Relaxed surfaces of Bi6SbO12 (R-3)

Miller indices refer to the conventional cell with roughly a = 10.3 Å, c = 9.4 Å. A slab's termination, or an adsorbate's site, needn't be the most stable one. Unless it was free, the lattice is the bulk crystal's, which may come from another functional.

A (11-20) slab (18 Bi, 36 O and 3 Sb atoms), relaxed in PBEsol:
57
Lattice="6.6902 0 0 -2.2612 8.3232 0 0 0 29.3007" pbc="T T F"
Bi 1.241 2.946 7.479
O 2.383 5.148 7.744
Bi 4.414 4.641 8.124
O 0.29 1.252 8.348
O 3.102 2.493 8.281
O -1.654 6.647 8.698
Bi 1.046 6.491 8.803
O 0.156 4.096 8.871
O 2.528 8.016 9.412
Sb -2.223 8.234 9.724
O 4.363 4.163 10.183
O 2.005 0.058 10.317
Bi 3.548 1.738 10.281
O 1.26 5.738 10.811
Bi 0.023 3.671 11.045
O 6.152 1.35 11.09
O 2.073 3 11.488
O 4.375 7.162 11.482
Bi 3.372 5.181 11.928
Bi 0.056 7.202 12.312
O 3.599 0.977 12.815
O -1.042 5.153 12.914
Bi 5.661 0.411 13.122
O 2.287 6.798 13.352
O -0.518 2.521 13.628
Bi 2.03 2.33 13.817
O 1.027 0.05 13.864
O 3.602 3.927 14.29
Sb -1.131 4.162 14.65
O 0.827 4.397 15.01
O 3.402 8.273 15.437
Bi 2.399 5.993 15.484
O 4.947 5.803 15.673
O 2.142 1.525 15.949
Bi -1.232 7.912 16.179
O 5.471 3.171 16.387
O 0.83 7.346 16.485
Bi 4.373 1.122 16.989
Bi 1.057 3.142 17.372
O 0.054 1.161 17.818
O 2.356 5.323 17.813
O -1.724 6.973 18.211
Bi 4.406 4.652 18.256
O 3.169 2.585 18.49
Bi 0.881 6.585 19.02
O 2.424 8.265 18.984
O 0.065 4.161 19.118
Sb 6.652 0.089 19.577
O 1.901 0.307 19.889
O 4.273 4.227 20.43
Bi 3.383 1.833 20.498
O 6.083 1.676 20.602
O 1.327 5.83 21.02
O 4.139 7.071 20.953
Bi 0.015 3.682 21.177
O 2.046 3.175 21.556
Bi 3.188 5.377 21.822

A (0001) slab (24 Bi, 48 O and 4 Sb atoms), relaxed in PBEsol:
76
Lattice="10.2296 0 0 5.1148 8.8591 0 0 0 26.0445" pbc="T T F"
O 1.726 0.377 7.353
O 9.04 1.306 7.353
O 4.579 7.176 7.353
O 11.468 4.421 7.715
O 8.325 5.576 7.715
O 10.896 7.721 7.715
Bi 9.397 3.787 8.124
Bi 12.481 6.245 8.124
Bi 8.811 7.687 8.124
Sb 0 0 8.243
Bi 6.973 1.062 8.42
Bi 2.548 2.289 8.42
Bi 5.823 5.508 8.42
O 4.115 0.857 8.951
O 7.43 3.135 8.951
O 3.799 4.867 8.951
O 10.889 1.597 9.406
O 6.168 7.49 9.406
O 13.632 8.631 9.406
O 9.644 4.283 10.253
O 11.928 6.21 10.253
O 9.117 7.225 10.253
O 6.413 1.219 10.596
O 2.964 2.696 10.596
O 5.968 4.944 10.596
Bi 4.363 0.594 11.233
Bi 7.533 3.481 11.233
Bi 3.448 4.783 11.233
Sb 10.23 5.906 11.388
Bi 11.066 2.195 11.606
Bi 6.598 7.037 11.606
Bi 13.025 8.486 11.606
O 1.941 0.346 11.962
O 8.959 1.508 11.962
O 4.444 7.005 11.962
O 11.498 4.776 12.42
O 8.617 5.373 12.42
O 10.574 7.569 12.42
O 4.77 1.29 13.624
O 6.727 3.486 13.624
O 3.847 4.083 13.624
O 10.9 1.854 14.083
O 6.385 7.351 14.083
O 13.403 8.513 14.083
Bi 2.32 0.373 14.439
Bi 8.747 1.822 14.439
Bi 4.278 6.664 14.439
Sb 5.115 2.953 14.656
Bi 11.896 4.076 14.811
Bi 7.811 5.378 14.811
Bi 10.981 8.265 14.811
O 9.377 3.915 15.448
O 12.38 6.163 15.448
O 8.932 7.64 15.448
O 6.228 1.634 15.792
O 3.416 2.649 15.792
O 5.701 4.576 15.792
O 1.713 0.228 16.638
O 9.176 1.369 16.638
O 4.456 7.262 16.638
O 11.545 3.992 17.093
O 7.914 5.724 17.093
O 11.229 8.002 17.093
Bi 9.521 3.351 17.625
Bi 12.797 6.57 17.625
Bi 8.371 7.797 17.625
Sb 0 0 17.802
Bi 6.534 1.172 17.921
Bi 2.863 2.615 17.921
Bi 5.948 5.072 17.921
O 4.448 1.138 18.329
O 7.02 3.283 18.329
O 3.877 4.438 18.329
O 10.766 1.683 18.692
O 6.304 7.553 18.692
O 13.619 8.482 18.692

A (10-10) slab (24 Bi, 48 O and 4 Sb atoms), relaxed in PBEsol with the first 28 atoms held:
76
Lattice="9.4282 0 0 0 10.2296 0 0 0 27.7311" pbc="T T F"
Bi 3.248 5.905 11.642
Bi 0.105 7.924 11.97
O 2.583 8.273 12.044
O 7.364 8.575 11.996
Sb 6.285 0 12.389
O 0.56 1.957 12.734
O 5.207 1.654 12.782
Bi 3.038 2.306 12.808
Bi 9.323 4.325 13.136
O 6.845 4.436 13.475
Bi 6.391 6.63 13.555
O 5.207 9.062 13.625
O 2.065 4.628 13.713
O 8.868 6.392 13.82
O 0.56 8.952 13.911
O 7.364 0.487 14.018
O 4.221 6.282 14.106
Bi 3.038 8.714 14.176
O 2.583 0.679 14.256
Bi 0.105 0.79 14.595
Bi 6.391 2.809 14.923
O 4.221 3.46 14.949
O 8.868 3.158 14.997
Sb 3.143 5.115 15.342
O 2.065 6.769 15.735
O 6.845 7.072 15.687
Bi 9.323 7.42 15.761
Bi 6.18 9.439 16.089
Bi 6.318 4.386 7.498
O 3.694 4.435 7.682
Bi 3.231 6.452 7.809
O 5.744 6.294 8.093
O 8.299 4.564 8.165
O 1.245 6.169 8.465
Bi 3.307 2.868 9.089
O 5.752 3.132 9.094
O 1.237 3.456 9.506
Sb 0.071 5.106 9.59
O 3.691 7.071 9.779
Bi 6.303 7.421 9.927
O 8.396 6.69 10.212
Bi 2.999 9.426 10.3
Bi 0.084 1.525 10.65
O 0.572 9.557 10.671
O 2.588 1.232 10.949
O 3.767 3.827 10.933
O 8.485 3.838 10.903
O 5.102 9.614 10.885
Bi 6.26 3.415 11.208
O 7.347 1.265 11.255
O 1.029 5.679 11.327
O 5.75 5.938 11.343
O 3.679 9.407 16.388
O 8.399 9.666 16.404
Bi 3.168 1.7 16.523
O 2.081 3.85 16.476
O 0.943 1.277 16.828
O 5.661 1.288 16.798
O 6.841 3.883 16.782
O 4.326 5.73 16.846
Bi 9.344 3.59 17.081
O 8.856 5.787 17.06
Bi 6.429 5.918 17.431
O 1.032 8.655 17.519
Bi 3.125 7.923 17.804
O 5.738 8.273 17.952
Sb 9.357 0.009 18.141
O 8.191 1.659 18.225
O 3.676 1.983 18.637
Bi 6.121 2.247 18.642
O 8.183 9.175 19.266
O 1.129 0.55 19.566
O 3.684 9.05 19.638
Bi 6.197 8.892 19.922
O 5.734 0.679 20.049
Bi 3.111 0.729 20.233

A (14-50) slab (36 Bi, 72 O and 6 Sb atoms), relaxed in PBEsol:
114
Lattice="9.4282 0 0 -3.1427 15.6259 0 0 0 25.1232" pbc="T T F"
O 8.209 1.224 7.241
O -2.101 14.181 7.35
O 4.958 11.754 7.366
O -1.083 8.964 7.469
O 1.158 11.017 7.45
Bi 0.067 6.795 7.596
O 3.992 2.113 7.734
Bi 2.877 4.443 7.733
Bi 0.328 13.233 7.666
Bi 6.224 8.537 7.83
Bi 6.121 2.616 7.908
O 3.762 9.251 7.921
Sb 9.421 0.003 7.965
O 2.605 6.531 7.97
O 2.484 13.245 8.015
O 0.486 4.732 8.135
Bi 3.143 11.199 8.145
O 5.083 4.649 8.316
O 7.381 6.542 8.329
O 1.153 1.064 9.065
Bi 6.214 12.382 9.054
Bi -0.174 9.966 9.188
O 5.273 14.565 9.231
O 0.692 14.769 9.246
O 0.567 7.771 9.404
O 6.694 9.983 9.381
O -0.527 12.251 9.371
Bi 3.394 1.307 9.611
O 5.832 1.32 9.588
O 7.256 3.861 9.556
O 5.257 7.331 9.558
Bi 2.981 7.919 9.555
O 2.502 3.695 9.701
Sb 6.232 5.58 9.686
Bi 0.107 3.383 9.752
Bi 2.952 14.432 9.859
O 2.106 10.466 9.972
O 4.159 12.096 9.978
O 5.089 4.866 11.185
O 7.267 6.264 11.262
O -0.665 9.539 11.282
O 2.06 12.939 11.441
O -2.532 13.009 11.389
Bi -0.249 13.483 11.376
O 0.423 4.64 11.543
O 2.416 6.553 11.459
Bi 6.421 8.954 11.456
O 4.303 9.643 11.504
Sb 3.148 11.247 11.558
Bi 6.406 2.185 11.732
Bi 6.154 15.536 11.735
Bi 2.987 4.47 11.808
Bi 0.089 6.747 11.842
O 8.892 2.021 11.929
O 6.751 0.055 11.957
O 2.039 0.06 12.213
O 4.251 1.915 12.197
O 2.035 10.363 12.926
O 4.246 12.218 12.91
O 6.822 10.257 13.194
O -0.466 12.222 13.166
Bi 6.197 5.531 13.281
Bi 3.299 7.807 13.315
Bi -0.121 10.093 13.391
Bi 6.417 12.368 13.388
Sb 3.137 1.03 13.565
O 1.982 2.635 13.619
O 5.863 7.637 13.58
Bi -0.135 3.323 13.667
O 3.87 5.724 13.664
Bi 3.392 14.421 13.747
O 5.675 14.894 13.735
O 1.083 14.965 13.682
O 6.95 2.739 13.841
O -0.981 6.013 13.862
O 1.197 7.412 13.938
O 2.126 0.181 15.146
O 4.18 1.811 15.151
Bi 0.191 13.472 15.264
Sb 0.054 6.698 15.437
O 3.784 8.582 15.423
Bi 6.179 8.894 15.372
O 0.453 10.958 15.535
Bi 2.892 10.971 15.513
Bi 3.304 4.358 15.568
O 1.028 4.946 15.565
O -0.97 8.417 15.568
O -0.409 2.295 15.742
O 5.719 4.507 15.719
O 6.812 0.027 15.752
Bi 6.459 2.312 15.936
O 2.451 13.134 15.877
O -2.13 13.338 15.892
O 5.132 11.213 16.058
Bi -3.071 15.521 16.069
O -1.095 5.735 16.794
O 1.203 7.629 16.807
Bi 3.143 1.079 16.978
O 5.799 7.546 16.988
O 0.658 14.658 17.108
O 2.524 3.026 17.203
O 3.681 5.747 17.153
Bi 0.165 9.662 17.215
Sb 6.292 12.275 17.158
Bi 0.062 3.74 17.294
Bi 3.408 7.834 17.391
O 2.293 10.165 17.389
Bi 6.219 5.483 17.527
Bi 2.814 14.671 17.458
O 5.128 1.261 17.673
O 7.369 3.314 17.654
O 1.328 0.524 17.757
O 5.243 13.722 17.774
O -1.923 11.053 17.882
